Relaxed structures: P4mm PbTiO3(100) on P21/m In6S7(100)

4 cells of PbTiO3(100) on 1 of In6S7(100), with [010] along [010]; the film is strained by +4.1% and −0.2% in the plane and −0.8% along its normal. The learned potential PET-MAD placed the film on the substrate, for up to three pairs of terminations. DFT then relaxed up to 6 Å on each side of the interface, with the rest of the substrate held and the rest of the film rigid, and the same atoms of each slab alone.

The interface (36 In, 60 O, 20 Pb, 42 S and 20 Ti atoms), relaxed in r2SCAN+rVV10:
178
Lattice="3.8858 0 0 0 17.2124 0 0 0 60.48" pbc="T T F"
S 2.257 5.088 7.277
In 2.748 1.835 7.787
S 2.956 14.369 7.893
In 0.33 5.202 8.748
In 2.922 12.339 9.15
S 2.922 9.79 9.289
S 1.029 0.164 9.655
In 2.953 15.68 9.992
S 3.18 3.328 10.265
S 0.981 12.489 10.728
S 0.859 6.584 10.754
In 0.978 9.935 10.959
In 0.981 1.917 11.611
In 2.839 5.446 12.093
In 2.917 14.372 12.467
S 2.914 0.894 12.893
S 2.914 11.964 13.324
S 0.971 4.009 13.361
In 0.971 8.779 13.484
S 2.914 7.221 14.013
S 0.971 14.934 14.045
In 2.914 2.609 14.771
In 0.971 12.507 15.023
S 0.971 9.977 15.809
S 0.971 1.334 15.99
In 2.914 16.22 16.04
S 2.914 4.317 16.643
In 0.971 6.644 16.593
S 2.914 12.887 16.823
In 2.914 10.357 17.61
In 0.971 3.042 17.862
S 2.914 7.931 18.588
S 0.971 15.643 18.62
In 2.914 14.085 19.149
S 2.914 1.643 19.272
S 0.971 10.9 19.308
S 0.971 4.757 19.739
In 0.971 8.52 20.186
In 0.971 0.131 20.579
In 2.914 3.636 20.987
In 2.914 12.46 21.38
S 2.914 16.223 21.827
S 0.971 2.125 22.294
S 2.914 10.08 22.258
In 0.971 6.895 22.417
S 2.914 5.337 22.946
S 0.971 13.05 22.978
In 2.914 0.725 23.704
In 0.971 10.623 23.956
S 0.971 8.093 24.743
S 0.971 16.663 24.923
In 2.914 14.336 24.974
In 0.971 4.76 25.526
S 2.914 2.433 25.576
S 2.914 11.003 25.756
In 2.914 8.473 26.543
In 0.971 1.159 26.795
S 2.914 6.047 27.521
S 0.971 13.759 27.553
In 2.914 12.201 28.082
S 0.971 9.016 28.242
S 2.914 16.972 28.205
S 0.985 2.907 28.616
In 0.971 6.637 29.093
In 0.953 15.497 29.5
In 2.936 1.816 29.893
In 2.912 11.213 30.712
S 2.894 14.337 30.738
S 2.913 8.576 30.908
S 0.924 0.26 31.28
In 0.968 5.073 31.432
S 2.911 3.463 31.905
S 0.969 11.322 32.42
In 0.97 8.795 32.471
In 2.922 16.023 32.616
S 0.967 6.641 33.627
S 0.98 15.139 33.908
In 2.913 4.63 34.677
O 2.912 2.303 36.115
O 0.969 4.282 36.085
O 2.91 10.994 36.122
O 2.911 6.533 36.194
Ti 0.968 7.017 36.239
O 0.972 0.32 36.348
O 0.967 8.732 36.253
Ti 0.968 11.377 36.311
O 2.909 15.462 36.34
Ti 0.988 15.767 36.272
Ti 0.976 2.475 36.384
O 0.967 13.096 36.375
Pb 2.91 9.352 37.988
Pb 2.917 13.694 37.992
Pb 2.92 0.572 38.149
O 0.968 6.576 38.118
O 0.967 10.943 38.12
O 0.969 2.354 38.181
Pb 2.911 5.014 38.171
O 0.964 15.313 38.171
O 0.967 8.76 40.047
O 0.968 0.197 40.072
O 2.911 2.349 40.094
Ti 0.969 2.719 40.121
O 0.968 4.477 40.086
O 2.91 6.612 40.051
Ti 0.967 7.022 40.068
O 2.91 10.935 40.061
Ti 0.967 11.342 40.087
O 0.966 13.084 40.087
O 2.909 15.285 40.103
Ti 0.97 15.636 40.085
Pb 2.908 0.766 41.999
O 0.967 2.314 41.999
Pb 2.908 5.069 41.999
O 0.967 6.617 41.999
Pb 2.908 9.372 41.999
O 0.967 10.92 41.999
Pb 2.908 13.675 41.999
O 0.967 15.223 41.999
O 0.967 0.163 43.933
O 2.91 2.322 43.932
Ti 0.966 2.726 43.932
O 0.967 4.466 43.933
O 2.91 6.625 43.932
Ti 0.966 7.029 43.932
O 0.967 8.769 43.933
O 2.91 10.928 43.932
Ti 0.966 11.332 43.932
O 0.967 13.072 43.933
O 2.91 15.231 43.932
Ti 0.966 15.635 43.932
Pb 2.908 0.766 45.865
O 0.967 2.314 45.865
Pb 2.908 5.069 45.865
O 0.967 6.617 45.865
Pb 2.908 9.372 45.865
O 0.967 10.92 45.865
Pb 2.908 13.675 45.865
O 0.967 15.223 45.865
O 0.967 0.163 47.798
O 2.91 2.322 47.797
Ti 0.966 2.726 47.797
O 0.967 4.466 47.798
O 2.91 6.625 47.797
Ti 0.966 7.029 47.797
O 0.967 8.769 47.798
O 2.91 10.928 47.797
Ti 0.966 11.332 47.797
O 0.967 13.072 47.798
O 2.91 15.231 47.797
Ti 0.966 15.635 47.797
Pb 2.912 0.767 49.693
O 0.966 2.307 49.711
Pb 2.912 5.07 49.693
O 0.966 6.611 49.711
Pb 2.912 9.373 49.693
O 0.966 10.914 49.711
Pb 2.912 13.677 49.693
O 0.966 15.217 49.711
O 0.966 0.191 51.694
O 2.909 2.296 51.651
Ti 0.968 2.731 51.69
O 0.966 4.494 51.694
O 2.909 6.599 51.651
Ti 0.968 7.034 51.69
O 0.966 8.797 51.694
O 2.909 10.902 51.651
Ti 0.968 11.337 51.69
O 0.966 13.101 51.694
O 2.909 15.205 51.651
Ti 0.968 15.64 51.69
Pb 2.911 0.925 53.51
O 0.966 2.29 53.516
Pb 2.911 5.228 53.51
O 0.966 6.593 53.516
Pb 2.911 9.531 53.51
O 0.966 10.896 53.516
Pb 2.911 13.834 53.51
O 0.966 15.199 53.516

The strained slab of P4mm PbTiO3(100) alone (60 O, 20 Pb and 20 Ti atoms), relaxed in r2SCAN+rVV10:
100
Lattice="3.8858 0 0 0 17.2124 0 0 0 30.72" pbc="T T F"
O 2.967 6.725 6.647
O 2.961 15.331 6.647
O 1.018 0.28 6.842
O 2.96 2.34 6.808
O 1.024 8.885 6.842
O 2.967 10.946 6.808
O 1.02 4.347 6.89
Ti 1.022 7.154 6.89
O 1.021 12.953 6.89
Ti 1.018 15.761 6.89
Ti 1.031 2.567 6.973
Ti 1.011 11.173 6.974
Pb 2.968 4.955 8.326
Pb 2.959 13.561 8.326
O 1.022 6.748 8.657
O 1.019 15.354 8.657
Pb 2.966 0.671 8.801
O 1.02 2.316 8.788
Pb 2.961 9.277 8.802
O 1.021 10.921 8.788
O 1.02 0.144 10.655
O 2.964 2.364 10.675
Ti 1.021 2.797 10.707
O 1.021 4.533 10.669
O 2.964 6.662 10.659
Ti 1.02 6.983 10.669
O 1.021 8.75 10.655
O 2.963 10.97 10.675
Ti 1.019 11.403 10.707
O 1.02 13.139 10.669
O 2.963 15.268 10.659
Ti 1.019 15.589 10.669
Pb 2.962 0.784 12.588
O 1.021 2.332 12.588
Pb 2.962 5.087 12.588
O 1.021 6.635 12.588
Pb 2.962 9.39 12.588
O 1.021 10.938 12.588
Pb 2.962 13.694 12.588
O 1.021 15.242 12.588
O 1.021 0.181 14.522
O 2.964 2.34 14.521
Ti 1.02 2.744 14.521
O 1.021 4.484 14.522
O 2.964 6.644 14.521
Ti 1.02 7.047 14.521
O 1.021 8.787 14.522
O 2.964 10.947 14.521
Ti 1.02 11.35 14.521
O 1.021 13.09 14.522
O 2.964 15.25 14.521
Ti 1.02 15.653 14.521
Pb 2.962 0.784 16.454
O 1.021 2.332 16.454
Pb 2.962 5.087 16.454
O 1.021 6.635 16.454
Pb 2.962 9.39 16.454
O 1.021 10.938 16.454
Pb 2.962 13.694 16.454
O 1.021 15.242 16.454
O 1.021 0.181 18.387
O 2.964 2.34 18.386
Ti 1.02 2.744 18.386
O 1.021 4.484 18.387
O 2.964 6.644 18.386
Ti 1.02 7.047 18.386
O 1.021 8.787 18.387
O 2.964 10.947 18.386
Ti 1.02 11.35 18.386
O 1.021 13.09 18.387
O 2.964 15.25 18.386
Ti 1.02 15.653 18.386
Pb 2.966 0.785 20.282
O 1.02 2.326 20.3
Pb 2.966 5.089 20.282
O 1.02 6.629 20.3
Pb 2.966 9.392 20.282
O 1.02 10.932 20.3
Pb 2.966 13.695 20.282
O 1.02 15.235 20.3
O 2.962 2.314 22.24
O 2.962 6.617 22.24
O 2.962 10.921 22.24
O 2.962 15.224 22.24
O 1.02 0.21 22.283
Ti 1.022 2.749 22.279
O 1.02 4.513 22.283
Ti 1.022 7.052 22.279
O 1.02 8.816 22.283
Ti 1.022 11.355 22.279
O 1.02 13.119 22.283
Ti 1.022 15.658 22.279
Pb 2.965 0.943 24.099
O 1.02 2.308 24.105
Pb 2.965 5.246 24.099
O 1.02 6.611 24.105
Pb 2.965 9.549 24.099
O 1.02 10.914 24.105
Pb 2.965 13.852 24.099
O 1.02 15.217 24.105

The interface (36 In, 60 O, 20 Pb, 42 S and 20 Ti atoms), relaxed in r2SCAN+rVV10:
178
Lattice="3.8858 0 0 0 17.2124 0 0 0 60.48" pbc="T T F"
In 1.604 8.182 7.124
S 2.642 5.654 7.363
S 2.95 14.439 7.807
In 0.734 5.016 8.85
In 2.924 12.444 9.056
S 2.963 9.79 9.183
S 1.01 0.207 9.561
In 2.95 15.823 9.906
S 3.119 3.475 10.179
S 0.984 12.449 10.621
S 1.001 6.647 10.726
In 1.03 9.939 10.918
In 0.937 1.861 11.494
In 2.936 5.43 12.012
In 2.915 14.412 12.36
S 2.914 0.894 12.817
S 2.914 11.964 13.248
S 0.971 4.009 13.285
In 0.971 8.779 13.407
S 2.914 7.221 13.937
S 0.971 14.934 13.969
In 2.914 2.609 14.695
In 0.971 12.507 14.947
S 0.971 9.977 15.733
S 0.971 1.334 15.914
In 2.914 16.22 15.964
In 0.971 6.644 16.516
S 2.914 4.317 16.567
S 2.914 12.887 16.747
In 2.914 10.357 17.533
In 0.971 3.042 17.786
S 2.914 7.931 18.512
S 0.971 15.643 18.544
In 2.914 14.085 19.073
S 2.914 1.643 19.195
S 0.971 10.9 19.232
S 0.971 4.757 19.663
In 0.971 8.52 20.11
In 0.971 0.131 20.503
In 2.914 3.636 20.911
In 2.914 12.46 21.304
S 2.914 16.223 21.751
S 0.971 2.125 22.218
S 2.914 10.08 22.181
In 0.971 6.895 22.341
S 2.914 5.337 22.87
S 0.971 13.05 22.902
In 2.914 0.725 23.628
In 0.971 10.623 23.88
S 0.971 8.093 24.667
S 0.971 16.663 24.847
In 2.914 14.336 24.897
In 0.971 4.76 25.45
S 2.914 2.433 25.5
S 2.914 11.003 25.68
In 2.914 8.473 26.467
In 0.971 1.159 26.719
S 2.914 6.047 27.445
S 0.971 13.759 27.477
In 2.914 12.201 28.006
S 2.914 16.972 28.129
S 0.971 9.016 28.166
S 0.986 2.918 28.558
In 0.971 6.593 29.043
In 0.965 15.498 29.404
In 2.932 1.89 29.849
In 2.92 10.977 30.508
S 2.907 14.376 30.66
S 2.919 8.416 30.792
S 0.946 0.333 31.155
In 0.969 5.052 31.422
S 2.913 3.478 31.88
S 0.977 11.118 32.239
In 0.972 8.594 32.372
In 2.93 16.155 32.46
S 1.055 6.512 33.546
S 0.991 15.203 33.73
In 2.938 12.927 34.411
O 2.94 10.704 35.854
O 0.997 12.655 35.892
O 2.943 2.287 36.025
O 1.003 4.369 36.144
O 2.951 6.632 36.145
Ti 0.977 6.938 36.055
O 0.995 8.698 36.062
O 2.939 15.203 36.124
Ti 1.001 2.629 36.2
Ti 0.991 10.867 36.185
Ti 1 15.661 36.157
O 1 0.172 36.251
Pb 2.938 4.935 37.782
Pb 2.943 0.66 37.926
Pb 2.94 13.526 37.947
O 1.001 2.314 38.021
O 1.008 6.577 37.972
Pb 2.931 8.979 38.015
O 0.997 10.739 37.987
O 0.997 15.042 37.992
O 1 0.025 39.895
O 2.943 2.26 39.949
O 2.945 6.549 39.928
Ti 0.998 6.861 39.917
O 1 8.642 39.894
O 2.941 10.782 39.908
Ti 0.997 11.169 39.94
O 0.998 12.918 39.903
O 2.942 15.083 39.903
Ti 0.999 15.495 39.919
Ti 1 2.678 39.962
O 1.001 4.42 39.971
Pb 2.941 0.641 41.844
O 1.001 2.189 41.844
Pb 2.941 4.945 41.844
O 1.001 6.493 41.844
Pb 2.941 9.248 41.844
O 1.001 10.796 41.844
Pb 2.941 13.551 41.844
O 1.001 15.099 41.844
O 1 0.038 43.778
O 2.943 2.198 43.776
Ti 1 2.601 43.776
O 1 4.341 43.778
O 2.943 6.501 43.776
Ti 1 6.904 43.776
O 1 8.645 43.778
O 2.943 10.804 43.776
Ti 1 11.207 43.776
O 1 12.948 43.778
O 2.943 15.107 43.776
Ti 1 15.511 43.776
Pb 2.941 0.641 45.709
O 1.001 2.189 45.71
Pb 2.941 4.945 45.709
O 1.001 6.493 45.71
Pb 2.941 9.248 45.709
O 1.001 10.796 45.71
Pb 2.941 13.551 45.709
O 1.001 15.099 45.71
O 1 0.038 47.643
O 2.943 2.198 47.642
Ti 1 2.601 47.642
O 1 4.341 47.643
O 2.943 6.501 47.642
Ti 1 6.904 47.642
O 1 8.645 47.643
O 2.943 10.804 47.642
Ti 1 11.207 47.642
O 1 12.948 47.643
O 2.943 15.107 47.642
Ti 1 15.511 47.642
Pb 2.946 0.643 49.538
Pb 2.946 4.946 49.538
Pb 2.946 9.249 49.538
Pb 2.946 13.552 49.538
O 0.999 2.183 49.556
O 0.999 6.486 49.556
O 0.999 10.789 49.556
O 0.999 15.092 49.556
O 0.999 0.067 51.539
O 2.942 2.172 51.496
Ti 1.002 2.606 51.534
O 0.999 4.37 51.539
O 2.942 6.475 51.496
Ti 1.002 6.909 51.534
O 0.999 8.673 51.539
O 2.942 10.778 51.496
Ti 1.002 11.212 51.534
O 0.999 12.976 51.539
O 2.942 15.081 51.496
Ti 1.002 15.515 51.534
Pb 2.944 0.8 53.355
O 0.999 2.165 53.36
Pb 2.944 5.103 53.355
O 0.999 6.468 53.36
Pb 2.944 9.406 53.355
O 0.999 10.772 53.36
Pb 2.944 13.71 53.355
O 0.999 15.075 53.36

The interface (36 In, 60 O, 20 Pb, 42 S and 20 Ti atoms), relaxed in r2SCAN+rVV10:
178
Lattice="3.8858 0 0 0 17.2124 0 0 0 60.48" pbc="T T F"
S 0.864 11.903 6.763
S 2.322 5.773 7.023
In 0.778 9.01 7.073
In 2.818 12.104 8.345
In 0.373 5.335 8.415
S 1.019 0.325 9.332
S 2.854 9.769 9.433
S 3.065 3.527 9.954
S 0.969 12.912 10.132
In 2.962 16.423 10.437
S 0.85 6.712 10.493
In 0.907 10.511 10.988
In 0.986 2.16 11.203
In 2.806 5.522 11.666
In 2.893 14.264 12.072
S 2.914 0.894 12.548
S 0.971 4.009 13.015
S 2.914 11.964 12.979
In 0.971 8.779 13.138
S 2.914 7.221 13.668
S 0.971 14.934 13.7
In 2.914 2.609 14.425
In 0.971 12.507 14.678
S 0.971 9.977 15.464
S 0.971 1.334 15.645
In 2.914 16.22 15.695
In 0.971 6.644 16.247
S 2.914 4.317 16.297
S 2.914 12.887 16.478
In 2.914 10.357 17.264
In 0.971 3.042 17.516
S 2.914 7.931 18.242
S 0.971 15.643 18.274
In 2.914 14.085 18.804
S 2.914 1.643 18.926
S 0.971 10.9 18.963
S 0.971 4.757 19.394
In 0.971 8.52 19.84
In 0.971 0.131 20.233
In 2.914 3.636 20.641
In 2.914 12.46 21.035
S 2.914 16.223 21.481
S 0.971 2.125 21.949
S 2.914 10.08 21.912
In 0.971 6.895 22.071
S 2.914 5.337 22.601
S 0.971 13.05 22.633
In 2.914 0.725 23.359
In 0.971 10.623 23.611
S 0.971 8.093 24.397
In 2.914 14.336 24.628
S 0.971 16.663 24.578
S 2.914 2.433 25.23
In 0.971 4.76 25.18
S 2.914 11.003 25.411
In 2.914 8.473 26.197
In 0.971 1.159 26.449
S 2.914 6.047 27.175
S 0.971 13.759 27.207
In 2.914 12.201 27.737
S 0.971 9.016 27.896
S 2.914 16.972 27.859
S 1.02 2.695 28.534
In 0.857 6.736 28.897
In 1.074 15.419 29.142
In 2.965 1.513 29.806
In 2.693 10.439 29.84
S 3.032 14.198 30.328
In 0.999 4.532 30.529
S 2.97 8.019 30.681
S 0.867 0.069 31.039
S 0.782 11.218 31.327
S 2.928 3.352 31.639
In 3.693 15.383 32.411
In 0.29 9.127 32.599
S 1.765 14.819 33.811
S 2.185 8.883 34.108
In 3.769 12.163 34.588
O 1.917 11.794 36.172
O 3.803 14.202 36.28
O 3.84 1.265 36.385
O 3.85 5.632 36.351
O 0.008 9.817 36.443
Ti 1.881 14.689 36.433
O 1.9 3.325 36.491
Ti 1.86 10.013 36.467
Ti 1.899 1.579 36.562
Ti 1.906 5.992 36.581
O 1.892 16.397 36.618
O 1.907 7.713 36.761
Pb 3.848 3.881 38.091
Pb 3.806 12.534 38.213
O 1.905 5.504 38.34
O 1.875 14.103 38.251
Pb 3.838 16.848 38.341
O 1.897 1.303 38.385
Pb 3.839 8.216 38.395
O 1.939 9.925 38.376
O 3.833 14.122 40.207
O 1.894 16.236 40.234
O 3.842 1.269 40.293
Ti 1.899 1.697 40.318
O 1.901 3.431 40.318
O 3.846 5.558 40.281
Ti 1.905 5.906 40.3
O 1.908 7.667 40.27
O 3.853 9.912 40.312
Ti 1.9 10.297 40.28
O 1.9 12.058 40.262
Ti 1.891 14.484 40.258
O 1.901 1.232 42.197
Pb 3.842 3.988 42.197
O 1.901 5.535 42.197
Pb 3.842 8.291 42.197
O 1.901 9.839 42.197
Pb 3.842 12.594 42.197
O 1.901 14.142 42.197
Pb 3.842 16.897 42.197
O 3.844 1.241 44.13
Ti 1.9 1.644 44.13
O 1.901 3.384 44.131
O 3.844 5.544 44.13
Ti 1.9 5.947 44.13
O 1.901 7.688 44.131
O 3.844 9.847 44.13
Ti 1.9 10.25 44.13
O 1.901 11.991 44.131
O 3.844 14.15 44.13
Ti 1.9 14.553 44.13
O 1.901 16.294 44.131
O 1.901 1.232 46.063
Pb 3.842 3.988 46.063
O 1.901 5.535 46.063
Pb 3.842 8.291 46.063
O 1.901 9.839 46.063
Pb 3.842 12.594 46.063
O 1.901 14.142 46.063
Pb 3.842 16.897 46.063
O 3.844 1.241 47.995
Ti 1.9 1.644 47.995
O 1.901 3.384 47.996
O 3.844 5.544 47.995
Ti 1.9 5.947 47.995
O 1.901 7.688 47.996
O 3.844 9.847 47.995
Ti 1.9 10.25 47.995
O 1.901 11.991 47.996
O 3.844 14.15 47.995
Ti 1.9 14.553 47.995
O 1.901 16.294 47.996
O 1.9 1.226 49.909
Pb 3.846 3.989 49.891
O 1.9 5.529 49.909
Pb 3.846 8.292 49.891
O 1.9 9.832 49.909
Pb 3.846 12.595 49.891
O 1.9 14.135 49.909
Pb 3.846 16.898 49.891
O 3.843 1.215 51.849
O 3.843 5.518 51.849
O 3.843 9.821 51.849
O 3.843 14.124 51.849
Ti 1.903 1.649 51.888
O 1.9 3.413 51.892
Ti 1.903 5.952 51.888
O 1.9 7.716 51.892
Ti 1.903 10.255 51.888
O 1.9 12.019 51.892
Ti 1.903 14.558 51.888
O 1.9 16.322 51.892
O 1.9 1.208 53.714
Pb 3.845 4.146 53.709
O 1.9 5.511 53.714
Pb 3.845 8.449 53.709
O 1.9 9.815 53.714
Pb 3.845 12.752 53.709
O 1.9 14.118 53.714
Pb 3.845 17.055 53.709
